Relaxed structures from a DFT study of these cases:
- a single Mo adatom on α-cristobalite SiO2(101) with 4.9 F per nm²
- a 2-atom Mo cluster on α-cristobalite SiO2(101) with 4.9 F per nm²
- a 3-atom Mo cluster on α-cristobalite SiO2(101) with 4.9 F per nm²
- a 4-atom Mo cluster on α-cristobalite SiO2(101) with 4.9 F per nm²
- a 5-atom Mo cluster on α-cristobalite SiO2(101) with 4.9 F per nm²
- a 6-atom Mo cluster on α-cristobalite SiO2(101) with 4.9 F per nm²

They can include metastable forms and reference structures, such as a clean host or a free molecule. Learned potentials proposed many of the starting structures, and made any amorphous part.

A slab (F8H8Mo2O56Si32), relaxed in r2SCAN+rVV10 with the first 40 atoms held:
106
Lattice="12.8567 0 0 -2.0524 12.6918 0 0 0 26.7" pbc="T T F"
H 7.08 2.814 2
H 3.353 5.987 2
H -0.375 9.16 2
H 8.755 12.333 2
H 1.73 0.184 2.474
H 10.859 3.357 2.474
H 7.132 6.53 2.474
H 3.405 9.703 2.474
O 5.86 1.102 3.332
O 2.133 4.275 3.332
O 11.262 7.448 3.332
O 7.535 10.621 3.332
Si 6.589 2.542 3.355
Si 2.862 5.715 3.355
Si -0.866 8.888 3.355
Si 8.264 12.061 3.355
Si 2.254 0.294 3.843
O 9.267 0.518 3.774
Si 11.383 3.467 3.843
O 5.539 3.691 3.774
Si 7.656 6.64 3.843
O 1.812 6.864 3.774
Si 3.929 9.813 3.843
O 10.941 10.037 3.774
O 0 2.816 3.898
O 9.129 5.989 3.898
O 5.402 9.162 3.898
O 1.675 12.335 3.898
Si 5.232 0.017 4.345
O 2.383 1.84 4.29
Si 1.505 3.19 4.345
O 11.512 5.013 4.29
Si 10.634 6.363 4.345
O 7.785 8.186 4.29
Si 6.907 9.536 4.345
O 4.058 11.359 4.29
O 7.806 2.578 4.414
O 4.078 5.75 4.414
O 0.351 8.923 4.414
O 9.48 12.096 4.414
Si 9.104 1.718 4.846
Si 5.376 4.892 4.846
Si 1.649 8.065 4.846
Si 10.779 11.238 4.846
O 10.407 2.674 4.866
O 6.68 5.847 4.866
O 2.953 9.02 4.866
O -0.774 12.193 4.865
O 5.266 0.647 5.833
O 1.532 3.818 5.835
O 10.661 6.992 5.834
O 6.94 10.164 5.835
O 8.902 1.124 6.331
O 5.175 4.297 6.33
O 1.446 7.473 6.331
O 10.579 10.648 6.332
Si 4.71 0.357 7.319
O 0.24 2.09 7.302
Si 0.976 3.529 7.321
O 9.371 5.267 7.31
Si 10.111 6.704 7.322
O 5.645 8.438 7.301
Si 6.38 9.877 7.32
O 1.928 11.606 7.297
O 3.658 1.505 7.736
O -0.078 4.672 7.745
O 9.06 7.853 7.743
O 5.332 11.03 7.735
Si 9.51 1.268 7.823
Si 5.783 4.441 7.822
Si 2.058 7.608 7.822
Si -1.67 10.795 7.825
O 10.98 0.609 7.891
O 7.254 3.782 7.891
O 3.533 6.956 7.878
O -0.196 10.142 7.881
O 9.652 2.82 8.246
O 5.928 5.993 8.245
Si 12.488 0.988 8.307
Si 8.763 4.157 8.307
Si 5.038 7.33 8.301
O 2.198 9.161 8.251
Si 1.313 10.499 8.293
O -1.527 12.345 8.252
O 5.92 0.395 8.385
O 2.191 3.562 8.383
O 11.328 6.741 8.38
O 7.587 9.908 8.39
O 8.526 0.488 8.83
Si 3.497 2.716 8.794
O 4.798 3.66 8.827
Si -0.227 5.889 8.8
O 1.091 6.805 8.82
Si 8.898 9.068 8.794
O 10.192 10.016 8.82
Si 5.172 12.238 8.796
F 12.525 1.574 9.765
F 8.802 4.736 9.769
F 5.075 7.912 9.761
F 1.389 11.119 9.751
F 3.294 2.129 10.232
F -0.444 5.308 10.241
F 8.703 8.489 10.241
F 4.963 11.651 10.233
Mo -1.097 8.44 11.722
Mo 0.334 9.825 12.006

A slab (F8H8Mo2O56Si32), relaxed in r2SCAN+rVV10 with the first 40 atoms held:
106
Lattice="12.8567 0 0 -2.0524 12.6918 0 0 0 26.7" pbc="T T F"
H 7.08 2.814 2
H 3.353 5.987 2
H -0.375 9.16 2
H 8.755 12.333 2
H 1.73 0.184 2.474
H 10.859 3.357 2.474
H 7.132 6.53 2.474
H 3.405 9.703 2.474
O 5.86 1.102 3.332
O 2.133 4.275 3.332
O 11.262 7.448 3.332
O 7.535 10.621 3.332
Si 6.589 2.542 3.355
Si 2.862 5.715 3.355
Si -0.866 8.888 3.355
Si 8.264 12.061 3.355
Si 2.254 0.294 3.843
O 9.267 0.518 3.774
Si 11.383 3.467 3.843
O 5.539 3.691 3.774
Si 7.656 6.64 3.843
O 1.812 6.864 3.774
Si 3.929 9.813 3.843
O 10.941 10.037 3.774
O 0 2.816 3.898
O 9.129 5.989 3.898
O 5.402 9.162 3.898
O 1.675 12.335 3.898
Si 5.232 0.017 4.345
O 2.383 1.84 4.29
Si 1.505 3.19 4.345
O 11.512 5.013 4.29
Si 10.634 6.363 4.345
O 7.785 8.186 4.29
Si 6.907 9.536 4.345
O 4.058 11.359 4.29
O 7.806 2.578 4.414
O 4.078 5.75 4.414
O 0.351 8.923 4.414
O 9.48 12.096 4.414
Si 9.104 1.719 4.846
Si 5.377 4.892 4.845
Si 1.649 8.065 4.846
Si 10.778 11.237 4.845
O 10.408 2.673 4.866
O 6.681 5.847 4.865
O 2.953 9.02 4.866
O -0.775 12.192 4.866
O 5.26 0.645 5.834
O 1.536 3.815 5.836
O 10.664 6.993 5.833
O 6.934 10.165 5.834
O 8.9 1.13 6.333
O 5.179 4.303 6.331
O 1.446 7.471 6.331
O 10.576 10.64 6.329
Si 4.702 0.348 7.319
O 0.229 2.088 7.291
Si 0.97 3.524 7.318
O 9.387 5.253 7.298
Si 10.112 6.699 7.319
O 5.647 8.427 7.296
Si 6.377 9.869 7.319
O 1.913 11.601 7.296
O 3.65 1.495 7.741
O -0.076 4.678 7.734
O 9.056 7.842 7.742
O 5.32 11.01 7.742
Si 9.506 1.26 7.827
Si 5.782 4.445 7.826
Si 2.054 7.611 7.824
Si -1.676 10.785 7.822
O 10.979 0.605 7.888
O 7.257 3.796 7.885
O 3.526 6.955 7.89
O -0.205 10.125 7.893
O -1.532 12.337 8.244
Si 12.487 0.982 8.3
O 9.646 2.811 8.263
Si 8.767 4.153 8.3
O 5.924 5.994 8.258
Si 5.034 7.331 8.306
O 2.191 9.162 8.253
Si 1.305 10.501 8.303
O 5.915 0.381 8.382
O 2.172 3.545 8.394
O 11.324 6.74 8.383
O 7.59 9.903 8.383
O 8.532 0.457 8.821
Si 3.49 2.711 8.791
O 4.781 3.662 8.811
Si -0.231 5.886 8.795
O 1.073 6.825 8.828
Si 8.896 9.057 8.795
O 10.197 10.001 8.825
Si 5.168 12.224 8.799
F 12.535 1.571 9.756
F 8.844 4.784 9.751
F 5.076 7.927 9.759
F 1.348 11.093 9.759
F 3.308 2.133 10.241
F -0.443 5.302 10.232
F 8.693 8.475 10.235
F 4.957 11.641 10.239
Mo 6.324 2.168 11.653
Mo 7.561 3.713 12.004

A slab (F8H8Mo2O56Si32), relaxed in r2SCAN+rVV10 with the first 40 atoms held:
106
Lattice="12.8567 0 0 -2.0524 12.6918 0 0 0 26.7" pbc="T T F"
H 7.08 2.814 2
H 3.353 5.987 2
H -0.375 9.16 2
H 8.755 12.333 2
H 1.73 0.184 2.474
H 10.859 3.357 2.474
H 7.132 6.53 2.474
H 3.405 9.703 2.474
O 5.86 1.102 3.332
O 2.133 4.275 3.332
O 11.262 7.448 3.332
O 7.535 10.621 3.332
Si 6.589 2.542 3.355
Si 2.862 5.715 3.355
Si -0.866 8.888 3.355
Si 8.264 12.061 3.355
Si 2.254 0.294 3.843
O 9.267 0.518 3.774
Si 11.383 3.467 3.843
O 5.539 3.691 3.774
Si 7.656 6.64 3.843
O 1.812 6.864 3.774
Si 3.929 9.813 3.843
O 10.941 10.037 3.774
O 0 2.816 3.898
O 9.129 5.989 3.898
O 5.402 9.162 3.898
O 1.675 12.335 3.898
Si 5.232 0.017 4.345
O 2.383 1.84 4.29
Si 1.505 3.19 4.345
O 11.512 5.013 4.29
Si 10.634 6.363 4.345
O 7.785 8.186 4.29
Si 6.907 9.536 4.345
O 4.058 11.359 4.29
O 7.806 2.578 4.414
O 4.078 5.75 4.414
O 0.351 8.923 4.414
O 9.48 12.096 4.414
Si 9.104 1.719 4.846
Si 5.376 4.892 4.846
Si 1.649 8.065 4.845
Si 10.778 11.238 4.845
O 10.408 2.673 4.865
O 6.68 5.847 4.865
O 2.953 9.019 4.865
O -0.774 12.192 4.866
O 5.267 0.653 5.83
O 1.529 3.817 5.835
O 10.669 6.993 5.832
O 6.936 10.167 5.832
O 8.901 1.125 6.332
O 5.174 4.298 6.331
O 1.446 7.47 6.33
O 10.576 10.644 6.332
Si 4.709 0.373 7.317
O 0.235 2.109 7.328
Si 0.978 3.544 7.327
O 9.371 5.277 7.31
Si 10.11 6.713 7.317
O 5.646 8.455 7.322
Si 6.383 9.892 7.322
O 1.919 11.627 7.298
O 3.661 1.527 7.73
O -0.065 4.704 7.741
O 9.057 7.869 7.718
O 5.339 11.047 7.735
Si 9.509 1.278 7.823
Si 5.784 4.45 7.822
Si 2.059 7.624 7.819
Si -1.666 10.799 7.819
O 10.978 0.616 7.895
O 7.255 3.79 7.889
O 3.529 6.963 7.887
O -0.192 10.144 7.886
O 9.655 2.831 8.241
O 5.929 6.003 8.241
O 2.207 9.179 8.231
O -1.533 12.348 8.245
Si 12.485 0.993 8.319
Si 8.763 4.166 8.306
Si 5.036 7.338 8.31
Si 1.32 10.517 8.298
O 5.918 0.408 8.385
O 2.194 3.583 8.385
O 11.319 6.758 8.385
O 7.603 9.935 8.379
O 8.523 0.507 8.835
Si 3.499 2.732 8.795
O 4.801 3.675 8.833
Si -0.229 5.913 8.8
O 1.075 6.854 8.832
Si 8.898 9.07 8.783
O 10.217 9.998 8.831
Si 5.171 12.253 8.798
F 12.52 1.56 9.784
F 8.802 4.742 9.768
F 5.07 7.905 9.774
F 1.375 11.097 9.759
F 3.293 2.142 10.23
F -0.438 5.331 10.239
F 8.693 8.471 10.216
F 4.965 11.664 10.233
Mo -1.098 9.443 11.456
Mo -1.568 10.559 13.051

A slab (F8H8Mo2O56Si32), relaxed in PBEsol with the first 40 atoms held:
106
Lattice="12.8567 0 0 -2.0524 12.6918 0 0 0 26.7" pbc="T T F"
H 7.08 2.814 2
H 3.353 5.987 2
H -0.375 9.16 2
H 8.755 12.333 2
H 1.73 0.184 2.474
H 10.859 3.357 2.474
H 7.132 6.53 2.474
H 3.405 9.703 2.474
O 5.86 1.102 3.332
O 2.133 4.275 3.332
O 11.262 7.448 3.332
O 7.535 10.621 3.332
Si 6.589 2.542 3.355
Si 2.862 5.715 3.355
Si -0.866 8.888 3.355
Si 8.264 12.061 3.355
Si 2.254 0.294 3.843
O 9.267 0.518 3.774
Si 11.383 3.467 3.843
O 5.539 3.691 3.774
Si 7.656 6.64 3.843
O 1.812 6.864 3.774
Si 3.929 9.813 3.843
O 10.941 10.037 3.774
O 0 2.816 3.898
O 9.129 5.989 3.898
O 5.402 9.162 3.898
O 1.675 12.335 3.898
Si 5.232 0.017 4.345
O 2.383 1.84 4.29
Si 1.505 3.19 4.345
O 11.512 5.013 4.29
Si 10.634 6.363 4.345
O 7.785 8.186 4.29
Si 6.907 9.536 4.345
O 4.058 11.359 4.29
O 7.806 2.578 4.414
O 4.078 5.75 4.414
O 0.351 8.923 4.414
O 9.48 12.096 4.414
Si 9.106 1.718 4.858
O 10.414 2.675 4.883
Si 5.379 4.891 4.859
O 6.687 5.848 4.882
Si 1.653 8.064 4.859
O 2.96 9.022 4.882
Si 10.781 11.237 4.858
O -0.768 12.194 4.882
O 5.259 0.641 5.846
O 1.532 3.812 5.846
O 10.666 6.985 5.846
O 6.937 10.158 5.846
O 8.902 1.128 6.353
O 5.175 4.307 6.356
O 1.454 7.479 6.356
O 10.576 10.649 6.354
Si 4.71 0.368 7.346
Si 0.986 3.542 7.347
Si 10.113 6.713 7.345
Si 6.39 9.885 7.346
O 0.239 2.104 7.361
O 9.368 5.275 7.351
O 5.651 8.442 7.357
O 1.913 11.62 7.354
O 3.653 1.522 7.76
O -0.067 4.702 7.757
O 9.062 7.876 7.752
O 5.335 11.044 7.756
O 10.985 0.598 7.922
Si 9.516 1.277 7.851
O 7.263 3.773 7.916
Si 5.791 4.445 7.854
O 3.534 6.958 7.927
Si 2.062 7.631 7.858
O -0.197 10.119 7.922
Si -1.666 10.797 7.852
O 9.677 2.829 8.287
O 5.947 5.998 8.299
O 2.221 9.183 8.294
O -1.509 12.349 8.289
O 5.926 0.42 8.414
Si 12.49 0.988 8.362
O 2.204 3.597 8.414
Si 8.767 4.161 8.356
O 11.321 6.762 8.423
Si 5.042 7.33 8.359
O 7.604 9.944 8.416
Si 1.308 10.511 8.361
Si 3.503 2.73 8.834
Si -0.227 5.906 8.83
Si 8.906 9.078 8.83
Si 5.177 12.249 8.829
O 8.535 0.504 8.877
O 4.823 3.654 8.874
O 1.071 6.861 8.873
O 10.212 10.023 8.879
F 12.515 1.547 9.839
F 8.795 4.725 9.832
F 5.11 7.934 9.834
F 1.333 11.08 9.835
F 3.283 2.14 10.28
F -0.431 5.318 10.28
F 8.689 8.488 10.274
F 4.965 11.66 10.274
Mo 2.787 5.355 11.901
Mo 4.029 6.778 12.157

A slab (F8H8Mo2O56Si32), relaxed in rev-vdW-DF2 with the first 40 atoms held:
106
Lattice="12.8567 0 0 -2.0524 12.6918 0 0 0 26.7" pbc="T T F"
H 7.08 2.814 2
H 3.353 5.987 2
H -0.375 9.16 2
H 8.755 12.333 2
H 1.73 0.184 2.474
H 10.859 3.357 2.474
H 7.132 6.53 2.474
H 3.405 9.703 2.474
O 5.86 1.102 3.332
O 2.133 4.275 3.332
O 11.262 7.448 3.332
O 7.535 10.621 3.332
Si 6.589 2.542 3.355
Si 2.862 5.715 3.355
Si -0.866 8.888 3.355
Si 8.264 12.061 3.355
Si 2.254 0.294 3.843
O 9.267 0.518 3.774
Si 11.383 3.467 3.843
O 5.539 3.691 3.774
Si 7.656 6.64 3.843
O 1.812 6.864 3.774
Si 3.929 9.813 3.843
O 10.941 10.037 3.774
O 0 2.816 3.898
O 9.129 5.989 3.898
O 5.402 9.162 3.898
O 1.675 12.335 3.898
Si 5.232 0.017 4.345
O 2.383 1.84 4.29
Si 1.505 3.19 4.345
O 11.512 5.013 4.29
Si 10.634 6.363 4.345
O 7.785 8.186 4.29
Si 6.907 9.536 4.345
O 4.058 11.359 4.29
O 7.806 2.578 4.414
O 4.078 5.75 4.414
O 0.351 8.923 4.414
O 9.48 12.096 4.414
Si 9.105 1.715 4.864
O 10.416 2.674 4.893
Si 5.377 4.888 4.865
O 6.689 5.847 4.892
Si 1.651 8.061 4.865
O 2.961 9.021 4.892
Si 10.779 11.233 4.865
O -0.767 12.193 4.892
O 5.26 0.65 5.846
O 1.534 3.824 5.845
O 10.664 6.997 5.846
O 6.941 10.176 5.842
O 8.891 1.111 6.356
O 5.163 4.289 6.358
O 1.442 7.46 6.359
O 10.565 10.63 6.357
Si 4.69 0.365 7.339
O 0.231 2.088 7.33
Si 0.966 3.539 7.339
O 9.36 5.26 7.326
Si 10.092 6.712 7.338
O 5.641 8.428 7.304
Si 6.368 9.883 7.332
O 1.901 11.607 7.328
O 3.623 1.518 7.749
O -0.103 4.691 7.747
O 9.026 7.867 7.745
O 5.299 11.033 7.745
O 10.982 0.571 7.922
Si 9.51 1.254 7.856
O 7.257 3.744 7.917
Si 5.785 4.427 7.859
O 3.533 6.927 7.924
Si 2.059 7.606 7.861
O -0.202 10.089 7.924
Si -1.673 10.773 7.857
Si 12.493 0.975 8.346
O 9.68 2.813 8.284
Si 8.767 4.147 8.344
O 5.957 5.987 8.289
Si 5.047 7.322 8.333
O 2.227 9.165 8.288
Si 1.309 10.496 8.348
O -1.503 12.332 8.285
O 5.899 0.414 8.424
O 2.175 3.594 8.423
O 11.296 6.764 8.426
O 7.572 9.937 8.422
Si 3.478 2.721 8.835
Si -0.254 5.896 8.829
Si 8.876 9.066 8.833
Si 5.15 12.235 8.831
O 8.519 0.483 8.88
O 4.803 3.646 8.88
O 1.059 6.837 8.876
O 10.191 10.006 8.882
F 12.525 1.559 9.82
F 8.8 4.733 9.817
F 5.123 7.957 9.796
F 1.34 11.085 9.82
F 3.256 2.114 10.279
F -0.463 5.292 10.278
F 8.656 8.463 10.277
F 4.937 11.628 10.275
Mo 2.72 5.398 12.05
Mo 3.965 6.838 12.288

A slab (F8H8Mo2O56Si32), relaxed in PBEsol with the first 40 atoms held:
106
Lattice="12.8567 0 0 -2.0524 12.6918 0 0 0 26.7" pbc="T T F"
H 7.08 2.814 2
H 3.353 5.987 2
H -0.375 9.16 2
H 8.755 12.333 2
H 1.73 0.184 2.474
H 10.859 3.357 2.474
H 7.132 6.53 2.474
H 3.405 9.703 2.474
O 5.86 1.102 3.332
O 2.133 4.275 3.332
O 11.262 7.448 3.332
O 7.535 10.621 3.332
Si 6.589 2.542 3.355
Si 2.862 5.715 3.355
Si -0.866 8.888 3.355
Si 8.264 12.061 3.355
Si 2.254 0.294 3.843
O 9.267 0.518 3.774
Si 11.383 3.467 3.843
O 5.539 3.691 3.774
Si 7.656 6.64 3.843
O 1.812 6.864 3.774
Si 3.929 9.813 3.843
O 10.941 10.037 3.774
O 0 2.816 3.898
O 9.129 5.989 3.898
O 5.402 9.162 3.898
O 1.675 12.335 3.898
Si 5.232 0.017 4.345
O 2.383 1.84 4.29
Si 1.505 3.19 4.345
O 11.512 5.013 4.29
Si 10.634 6.363 4.345
O 7.785 8.186 4.29
Si 6.907 9.536 4.345
O 4.058 11.359 4.29
O 7.806 2.578 4.414
O 4.078 5.75 4.414
O 0.351 8.923 4.414
O 9.48 12.096 4.414
Si 9.107 1.718 4.859
O 10.414 2.676 4.882
Si 5.379 4.891 4.858
O 6.686 5.849 4.882
Si 1.652 8.064 4.858
O 2.959 9.021 4.882
Si 10.781 11.237 4.858
O -0.768 12.194 4.882
O 5.263 0.642 5.845
O 1.534 3.814 5.845
O 10.668 6.987 5.845
O 6.936 10.159 5.846
O 8.905 1.131 6.355
O 5.177 4.304 6.355
O 1.45 7.475 6.354
O 10.576 10.65 6.356
Si 4.717 0.385 7.349
Si 0.989 3.556 7.349
Si 10.119 6.727 7.346
Si 6.39 9.902 7.349
O 0.238 2.121 7.372
O 9.367 5.293 7.367
O 5.641 8.466 7.373
O 1.916 11.64 7.37
O 9.071 7.898 7.742
O 3.669 1.551 7.751
O -0.058 4.725 7.753
Si 2.066 7.633 7.85
Si -1.658 10.811 7.849
O 5.345 11.071 7.753
O 10.99 0.61 7.924
Si 9.521 1.288 7.852
O 7.262 3.782 7.921
Si 5.793 4.461 7.852
O 3.535 6.953 7.92
O -0.19 10.13 7.916
O 9.681 2.844 8.277
O 5.954 6.016 8.278
O 2.229 9.188 8.273
O -1.501 12.364 8.277
O 5.934 0.442 8.415
Si 12.494 1 8.37
O 2.207 3.615 8.415
Si 8.767 4.171 8.362
O 11.333 6.786 8.417
Si 5.039 7.342 8.365
O 7.61 9.96 8.415
Si 1.316 10.516 8.361
Si 3.507 2.749 8.832
Si -0.22 5.923 8.833
Si 8.909 9.092 8.824
Si 5.183 12.269 8.833
O 8.54 0.525 8.884
O 4.814 3.696 8.884
O 1.085 6.871 8.883
O 10.221 10.037 8.886
F 12.519 1.553 9.847
F 8.793 4.722 9.842
F 5.062 7.889 9.846
F 1.341 11.06 9.845
F 3.29 2.157 10.274
F -0.436 5.332 10.277
F 8.703 8.492 10.267
F 4.965 11.676 10.275
Mo -1.328 9.854 11.852
Mo 11.074 10.96 13.337

A slab (F8H8Mo2O56Si32), relaxed in rev-vdW-DF2 with the first 40 atoms held:
106
Lattice="12.8567 0 0 -2.0524 12.6918 0 0 0 26.7" pbc="T T F"
H 7.08 2.814 2
H 3.353 5.987 2
H -0.375 9.16 2
H 8.755 12.333 2
H 1.73 0.184 2.474
H 10.859 3.357 2.474
H 7.132 6.53 2.474
H 3.405 9.703 2.474
O 5.86 1.102 3.332
O 2.133 4.275 3.332
O 11.262 7.448 3.332
O 7.535 10.621 3.332
Si 6.589 2.542 3.355
Si 2.862 5.715 3.355
Si -0.866 8.888 3.355
Si 8.264 12.061 3.355
Si 2.254 0.294 3.843
O 9.267 0.518 3.774
Si 11.383 3.467 3.843
O 5.539 3.691 3.774
Si 7.656 6.64 3.843
O 1.812 6.864 3.774
Si 3.929 9.813 3.843
O 10.941 10.037 3.774
O 0 2.816 3.898
O 9.129 5.989 3.898
O 5.402 9.162 3.898
O 1.675 12.335 3.898
Si 5.232 0.017 4.345
O 2.383 1.84 4.29
Si 1.505 3.19 4.345
O 11.512 5.013 4.29
Si 10.634 6.363 4.345
O 7.785 8.186 4.29
Si 6.907 9.536 4.345
O 4.058 11.359 4.29
O 7.806 2.578 4.414
O 4.078 5.75 4.414
O 0.351 8.923 4.414
O 9.48 12.096 4.414
Si 9.104 1.715 4.864
O 10.416 2.674 4.893
Si 5.377 4.888 4.865
O 6.688 5.847 4.892
Si 1.65 8.061 4.865
O 2.961 9.021 4.892
Si 10.78 11.234 4.865
O -0.765 12.193 4.892
O 5.265 0.653 5.844
O 1.539 3.829 5.843
O 10.665 6.998 5.845
O 6.935 10.173 5.844
O 8.887 1.112 6.356
O 5.166 4.283 6.356
O 1.438 7.457 6.357
O 10.568 10.637 6.36
Si 4.713 0.369 7.344
O 0.258 2.073 7.31
Si 0.976 3.532 7.336
O 9.371 5.255 7.326
Si 10.102 6.707 7.339
O 5.642 8.436 7.335
Si 6.377 9.886 7.342
O 1.939 11.604 7.343
O 3.641 1.517 7.756
O -0.098 4.677 7.753
O 9.029 7.853 7.752
O 5.315 11.04 7.76
O 10.996 0.575 7.894
Si 9.522 1.254 7.85
O 7.263 3.742 7.915
Si 5.791 4.427 7.854
O 3.536 6.913 7.913
Si 2.063 7.594 7.855
O -0.18 10.1 7.903
Si -1.656 10.774 7.856
Si 12.502 0.974 8.335
O 9.69 2.812 8.282
Si 8.773 4.143 8.342
O 5.963 5.986 8.279
Si 5.045 7.317 8.345
O 2.233 9.151 8.289
Si 1.328 10.491 8.349
O -1.496 12.33 8.299
O 5.928 0.436 8.419
O 2.185 3.592 8.419
O 11.313 6.76 8.42
O 7.597 9.941 8.414
Si 3.487 2.721 8.838
Si -0.244 5.884 8.834
Si 8.891 9.064 8.829
Si 5.168 12.245 8.842
O 8.543 0.486 8.888
O 4.803 3.661 8.884
O 1.077 6.819 8.879
O 10.231 9.97 8.876
F 12.522 1.611 9.794
F 8.802 4.727 9.817
F 5.073 7.894 9.821
F 1.346 11.066 9.826
F 3.268 2.125 10.284
F -0.463 5.289 10.281
F 8.677 8.459 10.279
F 4.94 11.656 10.289
Mo 8.77 12.666 11.966
Mo 9.62 10.96 12.183

A slab (F8H8Mo3O56Si32, net moment 2 μB), relaxed in r2SCAN+rVV10 with the first 40 atoms held:
107
Lattice="12.8567 0 0 -2.0524 12.6918 0 0 0 26.7" pbc="T T F"
H 7.08 2.814 2
H 3.353 5.987 2
H -0.375 9.16 2
H 8.755 12.333 2
H 1.73 0.184 2.474
H 10.859 3.357 2.474
H 7.132 6.53 2.474
H 3.405 9.703 2.474
O 5.86 1.102 3.332
O 2.133 4.275 3.332
O 11.262 7.448 3.332
O 7.535 10.621 3.332
Si 6.589 2.542 3.355
Si 2.862 5.715 3.355
Si -0.866 8.888 3.355
Si 8.264 12.061 3.355
Si 2.254 0.294 3.843
O 9.267 0.518 3.774
Si 11.383 3.467 3.843
O 5.539 3.691 3.774
Si 7.656 6.64 3.843
O 1.812 6.864 3.774
Si 3.929 9.813 3.843
O 10.941 10.037 3.774
O 0 2.816 3.898
O 9.129 5.989 3.898
O 5.402 9.162 3.898
O 1.675 12.335 3.898
Si 5.232 0.017 4.345
O 2.383 1.84 4.29
Si 1.505 3.19 4.345
O 11.512 5.013 4.29
Si 10.634 6.363 4.345
O 7.785 8.186 4.29
Si 6.907 9.536 4.345
O 4.058 11.359 4.29
O 7.806 2.578 4.414
O 4.078 5.75 4.414
O 0.351 8.923 4.414
O 9.48 12.096 4.414
Si 9.103 1.718 4.842
Si 5.378 4.889 4.848
Si 1.648 8.065 4.844
Si 10.779 11.239 4.844
O 10.405 2.675 4.865
O 6.678 5.849 4.863
O 2.953 9.017 4.865
O -0.775 12.193 4.864
O 5.26 0.65 5.831
O 1.534 3.827 5.83
O 10.655 6.989 5.835
O 6.938 10.167 5.833
O 8.901 1.112 6.323
O 5.206 4.277 6.329
O 1.432 7.48 6.33
O 10.583 10.649 6.33
Si 4.703 0.405 7.324
O 0.195 2.15 7.31
Si 0.962 3.572 7.316
Si 10.103 6.765 7.332
Si 6.381 9.943 7.329
O 1.915 11.658 7.343
O 9.33 5.345 7.376
O 5.601 8.528 7.361
O 3.658 1.567 7.716
O -0.071 4.746 7.71
O 9.081 7.947 7.722
O 5.357 11.127 7.711
Si 9.517 1.289 7.806
Si 5.782 4.472 7.831
Si 2.044 7.643 7.817
Si -1.661 10.831 7.816
O 10.978 0.614 7.894
O 3.512 6.975 7.873
O -0.197 10.159 7.896
O 7.253 3.808 7.955
O 5.935 6.05 8.146
O 9.683 2.857 8.165
O 2.202 9.196 8.228
O -1.505 12.391 8.201
Si 12.485 1.014 8.298
Si 8.773 4.169 8.31
Si 5.018 7.354 8.284
Si 1.311 10.531 8.32
O 5.916 0.462 8.386
O 2.161 3.596 8.392
O 11.321 6.796 8.389
O 7.592 9.976 8.392
O 8.521 0.573 8.846
Si 3.482 2.763 8.791
O 4.764 3.729 8.824
Si -0.234 5.936 8.79
O 1.068 6.878 8.842
Si 8.908 9.139 8.8
O 10.201 10.093 8.841
Si 5.173 12.311 8.793
F 12.524 1.568 9.767
F 8.91 4.639 9.827
F 5.024 7.863 9.789
F 1.349 11.075 9.792
F 3.283 2.156 10.219
F -0.45 5.328 10.216
F 8.722 8.545 10.233
F 4.967 11.697 10.218
Mo 7.49 5.3 11.796
Mo 5.665 6.441 11.918
Mo 7.114 7.06 13.386

A slab (F8H8Mo3O56Si32, net moment 2 μB), relaxed in r2SCAN+rVV10 with the first 40 atoms held:
107
Lattice="12.8567 0 0 -2.0524 12.6918 0 0 0 26.7" pbc="T T F"
H 7.08 2.814 2
H 3.353 5.987 2
H -0.375 9.16 2
H 8.755 12.333 2
H 1.73 0.184 2.474
H 10.859 3.357 2.474
H 7.132 6.53 2.474
H 3.405 9.703 2.474
O 5.86 1.102 3.332
O 2.133 4.275 3.332
O 11.262 7.448 3.332
O 7.535 10.621 3.332
Si 6.589 2.542 3.355
Si 2.862 5.715 3.355
Si -0.866 8.888 3.355
Si 8.264 12.061 3.355
Si 2.254 0.294 3.843
O 9.267 0.518 3.774
Si 11.383 3.467 3.843
O 5.539 3.691 3.774
Si 7.656 6.64 3.843
O 1.812 6.864 3.774
Si 3.929 9.813 3.843
O 10.941 10.037 3.774
O 0 2.816 3.898
O 9.129 5.989 3.898
O 5.402 9.162 3.898
O 1.675 12.335 3.898
Si 5.232 0.017 4.345
O 2.383 1.84 4.29
Si 1.505 3.19 4.345
O 11.512 5.013 4.29
Si 10.634 6.363 4.345
O 7.785 8.186 4.29
Si 6.907 9.536 4.345
O 4.058 11.359 4.29
O 7.806 2.578 4.414
O 4.078 5.75 4.414
O 0.351 8.923 4.414
O 9.48 12.096 4.414
Si 9.104 1.718 4.846
Si 5.375 4.892 4.845
Si 1.65 8.065 4.846
Si 10.779 11.238 4.846
O 10.407 2.674 4.865
O 6.679 5.846 4.865
O 2.954 9.02 4.865
O -0.774 12.192 4.865
O 5.265 0.647 5.833
O 1.551 3.819 5.831
O 10.643 6.99 5.838
O 6.936 10.174 5.828
O 8.908 1.123 6.331
O 5.165 4.298 6.328
O 1.456 7.474 6.334
O 10.584 10.645 6.334
Si 4.718 0.369 7.324
O 0.248 2.108 7.305
Si 0.998 3.537 7.318
O 9.374 5.277 7.344
Si 10.119 6.707 7.338
O 5.673 8.447 7.319
Si 6.388 9.894 7.317
O 1.932 11.622 7.32
O 3.671 1.522 7.738
O -0.046 4.699 7.717
O 5.335 11.038 7.738
Si 9.521 1.272 7.821
Si 5.791 4.44 7.812
Si 2.08 7.626 7.819
O 9.081 7.862 7.788
Si -1.65 10.806 7.819
O 10.995 0.617 7.883
O 7.258 3.772 7.85
O 3.552 6.971 7.876
O -0.184 10.14 7.881
O 9.658 2.824 8.242
O 5.947 5.993 8.229
O 2.216 9.177 8.243
O -1.507 12.359 8.23
Si 12.501 0.997 8.303
Si 8.753 4.151 8.316
Si 5.061 7.331 8.305
Si 1.322 10.511 8.314
O 5.937 0.413 8.381
O 2.205 3.576 8.386
O 11.358 6.747 8.368
O 7.617 9.95 8.362
O 8.543 0.487 8.829
Si 3.511 2.728 8.801
O 4.811 3.672 8.831
Si -0.196 5.906 8.774
O 1.11 6.835 8.833
Si 8.918 9.111 8.788
O 10.219 10.042 8.837
Si 5.181 12.248 8.798
F 12.54 1.571 9.763
F 8.736 4.701 9.784
F 5.1 7.895 9.77
F 1.357 11.084 9.775
F 3.304 2.145 10.238
F -0.365 5.263 10.213
F 4.972 11.661 10.234
F 8.646 8.594 10.265
Mo 9.846 7.517 12.185
Mo 11.621 6.3 12.383
Mo 9.968 5.515 13.504
